Relaxed structures: LaInO3/BiYO3 on BiYO3(001)

Each layer is strained to the substrate's lattice, and an alloy is one ordered cell. In a superlattice, the layers' middles were held while the interfaces relaxed.

Bulk LaInO3, strained in its (001) plane, started from a⁻a⁻c⁺ tilts (LaInO3), relaxed in r2SCAN:
{"group": "Pnma", "cell": {"a": 5.971, "b": 8.074, "c": 5.971}, "sites": [["In", "4a", 0, 0, 0], ["La", "4c", 0.049, 0.75, 0.4896], ["O", "4c", 0.0482, 0.25, 0.115], ["O", "8d", 0.1962, 0.0577, 0.6968]]}

Bulk LaInO3, strained in its (001) plane, started from a⁻a⁻c⁻ tilts (LaInO3), relaxed in r2SCAN:
{"group": "C2/c", "cell": {"a": 9.99, "b": 5.971, "c": 5.971, "beta": 125.84}, "sites": [["In", "4c", 0.25, 0.25, 0], ["La", "4e", 0, 0.2412, 0.25], ["O", "4e", 0, 0.1536, 0.75], ["O", "8f", 0.2083, 0.4369, 0.6463]]}

Bulk BiYO3, strained in its (001) plane, started from a⁻a⁻c⁻ tilts (BiYO3), relaxed in r2SCAN:
{"group": "Imma", "cell": {"a": 5.971, "b": 8.591, "c": 5.971}, "sites": [["Bi", "4e", 0, 0.25, 0.4584], ["O", "4e", 0, 0.25, 0.8539], ["O", "8g", 0.25, 0.0865, 0.25], ["Y", "4a", 0, 0, 0]]}

A superlattice of the two layers (11 Bi, 13 In, 13 La, 72 O and 11 Y atoms), relaxed in r2SCAN:
120
Lattice="5.971 0 0 0 5.971 0 0 0 49.3302" pbc="T T T"
In 2.934 3.015 0.044
Y 0.02 0.04 0.071
O 3.94 1.085 0.488
O 4.903 4.019 0.499
Bi 5.911 2.821 2.06
O 2.108 3.267 2.088
Bi 3.023 5.797 2.061
O 0.897 0.281 2.158
O 4.011 1.066 3.595
O 4.965 4.048 3.596
Y 5.965 0.007 4.214
Y 2.992 2.985 4.188
O 1.03 1.922 4.779
O 1.965 4.899 4.779
Bi 2.925 0.187 6.297
O 3.882 2.713 6.29
Bi 0.06 3.174 6.298
O 5.073 5.697 6.302
O 1.02 1.923 7.825
O 1.966 4.908 7.825
Y 0 0 8.396
Y 2.986 2.986 8.396
O 4.005 1.063 8.968
O 4.951 4.048 8.968
O 0.891 0.274 10.496
Bi 5.918 2.797 10.496
O 2.095 3.259 10.496
Bi 3.038 5.783 10.496
O 4.005 1.063 12.023
O 4.951 4.048 12.023
Y 0 0 12.595
Y 2.986 2.986 12.595
O 1.02 1.923 13.166
O 1.966 4.908 13.166
Bi 2.933 0.188 14.694
O 3.876 2.712 14.694
Bi 0.053 3.174 14.694
O 5.08 5.697 14.694
O 1.025 1.923 16.216
O 1.965 4.907 16.211
Y 0.009 0.005 16.795
Y 2.985 2.99 16.791
O 4.027 1.084 17.407
O 4.964 4.049 17.356
O 0.916 0.306 18.88
Bi 5.91 2.799 18.875
O 2.082 3.255 18.872
Bi 3.047 5.807 18.936
O 4.975 4.032 20.433
O 3.975 1.038 20.512
Y 2.973 3.037 20.966
Y 0.045 5.957 21.001
O 1.933 4.89 21.529
O 1.149 1.857 21.691
La 2.958 0.286 23.148
O 3.797 2.683 23.086
Bi 0.074 3.132 23.144
O 5.267 5.774 23.081
O 1.107 1.868 24.647
O 1.883 4.859 24.737
In 3.009 3.004 25.118
In 5.944 5.92 25.098
O 4.129 1.177 25.586
O 4.764 4.18 25.644
O 0.663 0.288 27.111
La 5.901 2.675 27.147
O 2.291 3.243 27.133
La 3.029 5.669 27.142
O 4.16 1.163 28.693
O 4.804 4.137 28.711
In 2.981 2.975 29.149
In 5.966 5.96 29.145
O 1.17 1.805 29.609
O 1.814 4.799 29.599
La 2.924 0.288 31.166
O 3.666 2.693 31.168
La 0.054 3.272 31.164
O 5.286 5.68 31.168
O 1.175 1.814 32.716
O 1.811 4.8 32.716
In 0 0 33.182
In 2.986 2.986 33.182
O 4.16 1.171 33.649
O 4.796 4.157 33.649
O 0.686 0.288 35.201
La 5.909 2.693 35.201
O 2.299 3.273 35.201
La 3.048 5.678 35.201
O 4.16 1.171 36.753
O 4.796 4.157 36.753
In 0 0 37.219
In 2.986 2.986 37.219
O 1.175 1.814 37.686
O 1.811 4.8 37.686
La 2.923 0.293 39.238
O 3.672 2.698 39.238
La 0.062 3.278 39.238
O 5.285 5.683 39.238
O 1.171 1.819 40.796
O 1.813 4.804 40.794
In 5.966 0.001 41.255
In 2.989 2.988 41.257
O 4.151 1.166 41.717
O 4.804 4.151 41.713
O 0.674 0.289 43.272
La 5.923 2.699 43.267
O 2.309 3.279 43.276
La 3.033 5.686 43.273
O 4.152 1.179 44.834
O 4.8 4.157 44.824
In 5.954 0.008 45.293
In 2.998 3 45.305
O 1.184 1.815 45.733
O 1.799 4.802 45.745
La 2.912 0.322 47.293
O 3.693 2.716 47.346
La 0.078 3.293 47.273
O 5.27 5.703 47.319
O 1.202 1.807 48.78
O 1.8 4.77 48.814
